Relaxed structures from a DFT study of the Σ59 (553)[1-10] symmetric tilt grain boundary in rock-salt ZrN

They can include metastable forms and reference structures, such as a clean host or a free molecule. Learned potentials proposed many of the starting structures, and made any amorphous part.

One form of the boundary (40 N and 40 Zr atoms), relaxed in r2SCAN:
80
Lattice="3.2427 0 0 1.6214 12.4539 0 0 0 25.2374" pbc="T T T"
Zr 2.432 0.345 0.1
N 2.432 7.939 0.421
Zr 0.811 3.038 0.763
N 4.053 10.685 0.94
Zr 2.432 5.813 1.338
N 0.811 0.977 1.645
Zr 4.053 8.608 1.9
N 2.432 3.68 2.208
Zr 2.432 11.352 2.448
N 4.053 6.514 2.666
Zr 2.432 1.557 3.365
N 2.432 9.252 3.379
Zr 0.811 4.248 3.747
N 4.053 11.883 3.775
Zr 2.432 7.097 4.267
Zr 4.053 10.053 4.812
N 2.432 3.134 5.073
N 0.811 5.909 5.191
N 2.432 10.642 6.205
Zr 2.432 5.035 6.356
Zr 0.811 2.303 6.601
N 2.432 7.057 7.33
Zr 4.053 11.829 7.276
N 0.811 4.291 7.732
Zr 2.432 9.109 7.873
N 2.432 1.578 8.112
Zr 4.053 6.461 8.643
N 2.432 11.309 8.888
Zr 2.432 3.639 9.158
N 4.053 8.54 9.446
Zr 0.811 0.946 9.611
N 2.432 5.769 10.103
Zr 4.053 10.643 10.316
N 0.811 3.027 10.633
Zr 2.432 7.928 10.972
N 2.432 0.292 11.191
Zr 0.811 5.154 11.555
N 2.432 10.033 11.848
Zr 2.432 2.393 12.079
N 4.053 7.276 12.474
Zr 2.432 12.109 12.719
N 2.432 4.515 13.039
Zr 4.053 9.416 13.381
N 0.811 1.769 13.559
Zr 2.432 6.641 13.957
N 4.053 11.477 14.264
Zr 0.811 3.846 14.519
N 2.432 8.774 14.827
Zr 2.432 1.102 15.066
N 0.811 5.94 15.285
N 2.432 3.202 15.998
Zr 2.432 10.897 15.984
N 0.811 0.571 16.394
Zr 4.053 8.205 16.366
Zr 2.432 5.357 16.886
Zr 0.811 2.401 17.431
N 2.432 9.32 17.692
N 4.053 6.545 17.81
N 2.432 1.812 18.824
Zr 2.432 7.418 18.975
Zr 4.053 10.151 19.22
Zr 0.811 0.624 19.894
N 2.432 5.397 19.949
N 4.053 8.162 20.351
Zr 2.432 3.345 20.492
N 2.432 10.876 20.731
Zr 0.811 5.993 21.262
N 2.432 1.144 21.507
Zr 2.432 8.815 21.777
N 0.811 3.914 22.065
Zr 4.053 11.508 22.229
N 2.432 6.685 22.722
Zr 0.811 1.811 22.935
N 4.053 9.427 23.252
Zr 2.432 4.526 23.591
N 2.432 12.162 23.81
Zr 4.053 7.3 24.174
N 2.432 2.421 24.467
Zr 2.432 10.061 24.698
N 0.811 5.178 25.093

One form of the boundary (80 N and 80 Zr atoms), relaxed in r2SCAN:
160
Lattice="6.4854 0 0 1.6214 12.4539 0 0 0 24.8457" pbc="T T T"
Zr 3.243 10.367 0.158
Zr 6.485 10.369 0.158
N 1.618 5.476 0.416
N 4.867 5.474 0.419
Zr 3.242 0.643 0.796
Zr 6.485 0.633 0.787
N 3.242 8.279 1.078
N 6.487 8.266 1.079
Zr 1.625 3.364 1.348
Zr 4.859 3.364 1.348
N 4.864 10.948 1.644
N 1.621 10.958 1.621
Zr 6.489 6.14 1.889
Zr 3.239 6.156 1.877
N 1.62 1.307 2.306
N 4.865 1.306 2.304
Zr 1.621 8.849 2.627
Zr 4.865 8.839 2.633
N 6.486 3.94 2.788
N 3.242 3.957 2.783
Zr 3.272 11.643 3.06
Zr 6.457 11.642 3.061
N 1.621 6.828 3.442
N 4.865 6.818 3.438
Zr 3.244 1.83 3.9
Zr 6.483 1.971 3.88
Zr 1.634 4.78 4.072
Zr 4.851 4.774 4.074
N 3.235 9.52 4.06
N 6.495 9.519 4.06
N 4.862 12.255 4.465
N 1.621 2.571 5.466
N 4.863 2.571 5.468
N 3.243 5.325 5.47
N 6.485 5.325 5.464
Zr 3.244 7.503 5.47
Zr 6.486 7.503 5.464
Zr 1.623 10.276 5.476
Zr 4.866 10.276 5.458
N 1.62 12.255 6.469
Zr 1.608 4.774 6.86
Zr 4.876 4.78 6.862
N 3.253 9.519 6.874
N 6.477 9.52 6.875
Zr 6.487 1.83 7.035
Zr 3.241 1.971 7.054
N 1.623 6.818 7.497
N 4.864 6.828 7.493
Zr 3.215 11.642 7.873
Zr 6.515 11.643 7.874
N 3.243 3.94 8.146
N 6.485 3.957 8.151
Zr 1.622 8.839 8.301
Zr 4.864 8.849 8.307
N 1.623 1.306 8.63
N 4.863 1.307 8.629
Zr 3.246 6.14 9.046
Zr 6.482 6.156 9.057
N 1.621 10.948 9.291
N 4.864 10.958 9.313
Zr 1.616 3.364 9.586
Zr 4.868 3.364 9.587
N 3.244 8.266 9.855
N 6.484 8.279 9.857
Zr 3.242 0.633 10.148
Zr 6.485 0.643 10.139
N 1.624 5.474 10.516
N 4.861 5.476 10.518
Zr 3.242 10.369 10.776
Zr 6.486 10.367 10.776
N 3.241 2.737 11.094
N 6.487 2.747 11.115
Zr 1.619 7.588 11.351
Zr 4.866 7.582 11.35
N 1.621 0 11.679
N 4.864 0 11.679
Zr 3.245 4.866 12.006
Zr 6.483 4.872 12.007
N 4.862 9.707 12.242
N 1.623 9.717 12.263
Zr 1.622 2.085 12.581
Zr 4.864 2.087 12.581
N 3.24 6.98 12.841
N 6.489 6.978 12.839
Zr 1.622 11.821 13.21
Zr 4.864 11.811 13.218
N 1.62 4.188 13.502
N 4.865 4.175 13.501
Zr 3.248 9.09 13.771
Zr 6.482 9.09 13.771
N 6.486 1.496 14.044
N 3.243 1.505 14.067
Zr 1.618 6.314 14.312
Zr 4.868 6.297 14.3
N 3.242 11.147 14.727
N 6.486 11.147 14.729
Zr 3.242 3.615 15.056
Zr 6.486 3.605 15.05
N 1.621 8.513 15.211
N 4.865 8.497 15.206
Zr 1.649 0.812 15.484
Zr 4.835 0.811 15.483
N 3.242 5.635 15.861
N 6.485 5.626 15.865
Zr 1.623 10.483 16.303
Zr 4.862 10.624 16.323
N 1.612 2.935 16.483
N 4.872 2.934 16.483
Zr 3.256 7.68 16.497
Zr 6.473 7.674 16.495
N 3.244 0.199 16.888
Zr 3.241 2.178 17.881
Zr 6.483 2.178 17.899
Zr 1.62 4.951 17.887
Zr 4.863 4.951 17.893
N 1.621 7.128 17.887
N 4.864 7.128 17.893
N 3.243 9.883 17.891
N 6.486 9.883 17.889
N 6.487 0.199 18.892
N 1.63 2.934 19.298
N 4.854 2.935 19.297
Zr 3.23 7.674 19.285
Zr 6.498 7.68 19.283
Zr 4.866 10.483 19.477
Zr 1.62 10.624 19.458
N 3.243 5.626 19.916
N 6.484 5.635 19.919
Zr 1.592 0.811 20.297
Zr 4.892 0.812 20.296
N 1.622 8.497 20.574
N 4.864 8.513 20.569
Zr 3.243 3.605 20.73
Zr 6.484 3.615 20.724
N 3.244 11.147 21.052
N 6.484 11.147 21.053
Zr 1.625 6.297 21.48
Zr 4.861 6.314 21.469
N 3.243 1.496 21.736
N 6.485 1.505 21.714
Zr 3.239 9.09 22.009
Zr 6.49 9.09 22.009
N 1.622 4.175 22.28
N 4.863 4.188 22.278
Zr 1.622 11.811 22.562
Zr 4.864 11.821 22.571
N 3.246 6.978 22.941
N 6.483 6.98 22.939
Zr 1.621 2.087 23.199
Zr 4.865 2.085 23.199
N 1.62 9.707 23.538
N 4.866 9.717 23.517
Zr 3.241 4.872 23.773
Zr 6.488 4.866 23.774
N 1.621 0 24.102
N 4.864 0 24.102
Zr 1.624 7.582 24.43
Zr 4.862 7.588 24.429
N 3.245 2.747 24.665
N 6.483 2.737 24.686

One form of the boundary (38 N and 38 Zr atoms), relaxed in r2SCAN:
76
Lattice="3.2427 0 0 1.6214 12.4539 0 0 0 23.7238" pbc="T T T"
Zr 2.432 7.014 0.204
N 0.811 2.111 0.482
Zr 4.053 9.807 0.851
N 2.432 4.846 1.006
Zr 0.811 0.004 1.492
N 4.053 7.654 1.657
Zr 2.432 2.711 1.978
N 2.432 10.405 2.448
Zr 0.811 5.547 2.5
N 2.432 0.645 3.02
Zr 2.432 8.191 3.127
N 0.811 3.406 3.305
N 2.432 6.162 3.83
Zr 4.053 10.982 4.054
Zr 0.811 1.315 4.62
N 4.053 8.823 4.632
Zr 2.432 4.116 4.687
N 0.811 3.236 6.001
N 2.432 0.469 6.146
Zr 2.432 8.228 6.099
Zr 0.811 5.322 7.019
N 2.432 10.08 7.084
Zr 2.432 2.535 7.319
N 4.053 7.462 7.54
Zr 2.432 12.144 7.567
N 2.432 4.561 8.35
Zr 4.053 9.496 8.493
N 0.811 1.814 8.766
Zr 2.432 6.782 9.086
N 4.053 11.628 9.239
Zr 0.811 3.973 9.755
N 2.432 8.904 9.981
Zr 2.432 1.195 10.278
N 0.811 6.109 10.607
Zr 2.432 11.008 10.841
N 2.432 3.303 11.23
Zr 4.053 8.228 11.411
N 0.811 0.592 11.816
Zr 2.432 5.44 12.066
N 4.053 10.343 12.344
Zr 0.811 2.647 12.713
N 2.432 7.608 12.868
Zr 4.053 12.45 13.354
N 0.811 4.799 13.519
Zr 2.432 9.743 13.84
N 2.432 2.049 14.31
Zr 4.053 6.907 14.362
N 2.432 11.809 14.882
Zr 2.432 4.263 14.989
N 4.053 9.048 15.167
N 2.432 6.292 15.692
Zr 0.811 1.472 15.916
N 0.811 3.631 16.494
Zr 2.432 8.338 16.549
Zr 4.053 11.139 16.481
N 4.053 9.218 17.863
Zr 2.432 4.225 17.961
N 2.432 11.985 18.008
N 2.432 2.373 18.946
Zr 4.053 7.132 18.88
Zr 2.432 9.919 19.181
Zr 2.432 0.31 19.429
N 0.811 4.991 19.402
N 2.432 7.892 20.211
Zr 0.811 2.958 20.355
N 4.053 10.639 20.628
Zr 2.432 5.672 20.948
N 0.811 0.826 21.101
Zr 4.053 8.481 21.617
N 2.432 3.55 21.843
Zr 2.432 11.259 22.14
N 4.053 6.345 22.468
Zr 2.432 1.446 22.703
N 2.432 9.151 23.092
Zr 0.811 4.226 23.272
N 4.053 11.862 23.678

One form of the boundary (42 N and 42 Zr atoms), relaxed in r2SCAN:
84
Lattice="3.2427 0 0 1.6214 12.4539 0 0 0 26.2235" pbc="T T T"
Zr 4.053 8.706 0.243
N 2.432 3.829 0.591
Zr 2.432 11.401 0.723
N 4.053 6.598 1.229
Zr 2.432 1.729 1.358
N 2.432 9.327 1.746
Zr 0.811 4.426 2.094
N 4.053 12.034 2.196
Zr 2.432 7.239 2.688
N 0.811 2.356 2.937
Zr 4.053 9.95 3.236
N 2.432 5.039 3.591
Zr 0.811 0.241 3.67
N 4.053 7.883 4.158
Zr 2.432 2.888 4.613
N 2.432 10.651 4.704
N 2.432 0.826 4.995
Zr 0.811 5.726 5.038
Zr 2.432 8.582 5.75
N 0.811 3.582 5.988
Zr 4.053 11.514 6.088
N 2.432 6.245 6.384
N 2.432 11.341 7.604
Zr 2.432 3.963 7.658
Zr 4.053 6.857 7.797
N 2.432 8.556 8.02
Zr 0.811 0.876 8.571
Zr 4.053 10.144 8.793
N 2.432 5.765 9.054
N 0.811 3.031 9.259
N 2.432 0.209 9.944
Zr 2.432 7.786 10.115
Zr 0.811 5.014 10.372
N 2.432 9.955 10.594
Zr 2.432 2.371 10.866
Zr 2.432 12.008 11.409
N 4.053 7.074 11.474
N 2.432 4.429 11.88
Zr 4.053 9.296 12.183
N 0.811 1.676 12.348
Zr 2.432 6.505 12.886
N 4.053 11.423 12.973
Zr 0.811 3.748 13.355
N 2.432 8.625 13.703
Zr 2.432 1.053 13.835
N 0.811 5.856 14.341
Zr 2.432 10.725 14.47
N 2.432 3.127 14.858
Zr 4.053 8.028 15.205
N 0.811 0.419 15.308
Zr 2.432 5.215 15.8
N 4.053 10.097 16.049
Zr 0.811 2.504 16.347
N 2.432 7.415 16.703
Zr 4.053 12.213 16.781
N 0.811 4.571 17.27
Zr 2.432 9.566 17.724
N 2.432 1.803 17.815
N 2.432 11.627 18.107
Zr 4.053 6.728 18.15
Zr 2.432 3.872 18.862
N 4.053 8.872 19.099
Zr 0.811 0.94 19.2
N 2.432 6.209 19.496
N 2.432 1.113 20.716
Zr 2.432 8.491 20.77
Zr 0.811 5.597 20.908
N 2.432 3.898 21.132
Zr 4.053 11.578 21.683
Zr 0.811 2.31 21.905
N 2.432 6.689 22.166
N 4.053 9.423 22.37
N 2.432 12.245 23.056
Zr 2.432 4.668 23.227
Zr 4.053 7.44 23.484
N 2.432 2.499 23.706
Zr 2.432 10.083 23.978
Zr 2.432 0.446 24.521
N 0.811 5.38 24.586
N 2.432 8.025 24.992
Zr 0.811 3.158 25.295
N 4.053 10.778 25.459
Zr 2.432 5.949 25.998
N 0.811 1.031 26.085

The cleaved cell (40 N and 40 Zr atoms, net moment 0.4 μB), relaxed in r2SCAN with forces of up to 0.12 eV/Å left:
80
Lattice="3.2427 0 0 1.6214 12.4539 0 0 0 38.2374" pbc="T T F"
N 2.435 3.117 6.702
Zr 4.056 8.474 7.138
Zr 2.435 5.075 7.307
N 2.435 10.062 7.393
Zr 0.813 2.322 7.713
N 2.435 7.246 8.265
Zr 4.056 11.543 8.323
N 0.813 4.431 8.778
N 2.435 1.632 9.338
Zr 2.435 9.203 9.483
Zr 4.056 6.555 9.737
N 2.435 11.376 10.016
Zr 2.435 3.779 10.282
Zr 0.813 0.966 10.763
N 4.056 8.527 10.864
N 2.435 5.849 11.232
Zr 4.056 10.714 11.575
N 0.813 3.073 11.727
N 2.435 0.379 12.349
Zr 2.435 7.913 12.253
Zr 0.813 5.164 12.707
N 2.435 10.042 13.116
Zr 2.435 2.457 13.22
N 4.056 7.304 13.717
Zr 2.435 12.17 13.884
N 2.435 4.559 14.215
Zr 4.056 9.481 14.64
N 0.813 1.83 14.721
Zr 2.435 6.657 15.164
N 4.056 11.535 15.457
Zr 0.813 3.887 15.695
N 2.435 8.815 16.044
Zr 2.435 1.145 16.241
N 0.813 5.961 16.497
N 2.435 3.236 17.176
Zr 2.435 10.939 17.201
N 0.813 0.618 17.566
Zr 4.056 8.23 17.576
Zr 2.435 5.374 18.1
Zr 0.813 2.434 18.624
N 2.435 9.348 18.901
N 4.056 6.579 19.013
N 2.435 1.833 20.007
Zr 2.435 7.445 20.175
Zr 4.056 10.184 20.42
Zr 0.813 0.625 21.078
N 2.435 5.41 21.114
N 4.056 8.185 21.549
Zr 2.435 3.361 21.691
N 2.435 10.891 21.947
Zr 0.813 6 22.431
N 2.435 1.145 22.7
Zr 2.435 8.842 22.972
N 0.813 3.914 23.221
Zr 4.056 11.513 23.459
N 2.435 6.688 23.898
Zr 0.813 1.805 24.113
N 4.056 9.451 24.46
Zr 2.435 4.516 24.733
N 2.435 12.174 25.023
Zr 4.056 7.343 25.327
N 2.435 2.421 25.664
Zr 2.435 10.071 25.923
N 0.813 5.204 26.214
Zr 2.435 0.321 26.571
N 2.435 7.928 26.808
Zr 0.813 3.1 27.19
N 4.056 10.703 27.496
Zr 2.435 5.813 27.726
N 0.813 0.982 28.059
Zr 4.056 8.59 28.303
N 2.435 3.756 28.598
N 4.056 6.503 28.998
Zr 2.435 11.213 29.253
Zr 2.435 1.543 29.533
N 2.435 9.082 29.664
Zr 0.813 4.488 30.147
N 4.056 12.075 30.195
Zr 2.435 7.053 30.703
N 0.813 6.093 31.536

The cleaved cell (40 N and 40 Zr atoms, net moment 1 μB), relaxed in r2SCAN:
80
Lattice="3.2427 0 0 1.6214 12.4539 0 0 0 38.2374" pbc="T T F"
Zr 0.813 2.39 6.831
N 2.435 7.21 7.237
Zr 4.056 11.96 7.395
N 0.813 4.242 7.737
Zr 2.435 9.125 7.89
N 2.435 1.635 8.153
Zr 4.056 6.356 8.194
N 2.435 11.35 8.806
Zr 2.435 3.702 9.135
N 4.056 8.576 9.364
Zr 0.813 0.997 9.649
N 2.435 5.845 9.926
Zr 4.056 10.706 10.254
N 0.813 3.091 10.62
Zr 2.435 7.927 10.845
N 2.435 0.33 11.208
Zr 0.813 5.201 11.446
N 2.435 10.043 11.778
Zr 2.435 2.443 12.057
N 4.056 7.308 12.348
Zr 2.435 12.113 12.715
N 2.435 4.562 12.946
Zr 4.056 9.42 13.301
N 0.813 1.802 13.511
Zr 2.435 6.684 13.832
N 4.056 11.504 14.224
Zr 0.813 3.903 14.45
N 2.435 8.802 14.755
Zr 2.435 1.16 15.02
N 0.813 5.998 15.194
N 2.435 3.256 15.936
Zr 2.435 10.947 15.883
Zr 4.056 8.245 16.289
N 0.813 0.61 16.353
Zr 2.435 5.411 16.791
Zr 0.813 2.454 17.369
N 2.435 9.367 17.628
N 4.056 6.585 17.731
N 2.435 1.865 18.757
Zr 2.435 7.442 18.907
Zr 4.056 10.182 19.145
Zr 0.813 0.653 19.812
N 2.435 5.428 19.869
N 4.056 8.199 20.279
Zr 2.435 3.38 20.431
N 2.435 10.894 20.664
Zr 0.813 6.028 21.195
N 2.435 1.162 21.427
Zr 2.435 8.835 21.718
N 0.813 3.938 21.985
Zr 4.056 11.531 22.159
N 2.435 6.715 22.662
Zr 0.813 1.825 22.859
N 4.056 9.454 23.192
Zr 2.435 4.558 23.498
N 2.435 12.18 23.737
Zr 4.056 7.326 24.105
N 2.435 2.451 24.37
Zr 2.435 10.096 24.645
N 0.813 5.212 25.021
Zr 2.435 0.359 25.269
N 2.435 7.968 25.591
Zr 0.813 3.066 25.886
N 4.056 10.701 26.157
Zr 2.435 5.847 26.549
N 0.813 0.99 26.802
Zr 4.056 8.597 27.098
N 2.435 3.731 27.271
Zr 2.435 11.376 27.7
N 4.056 6.5 27.927
Zr 2.435 1.604 28.426
N 2.435 9.281 28.384
Zr 0.813 4.304 28.809
N 4.056 11.937 29.017
Zr 2.435 7.149 29.583
N 2.435 3.195 29.951
Zr 4.056 9.809 30.081
N 0.813 5.768 30.651
N 2.435 8.894 30.925
Zr 2.435 4.572 31.406
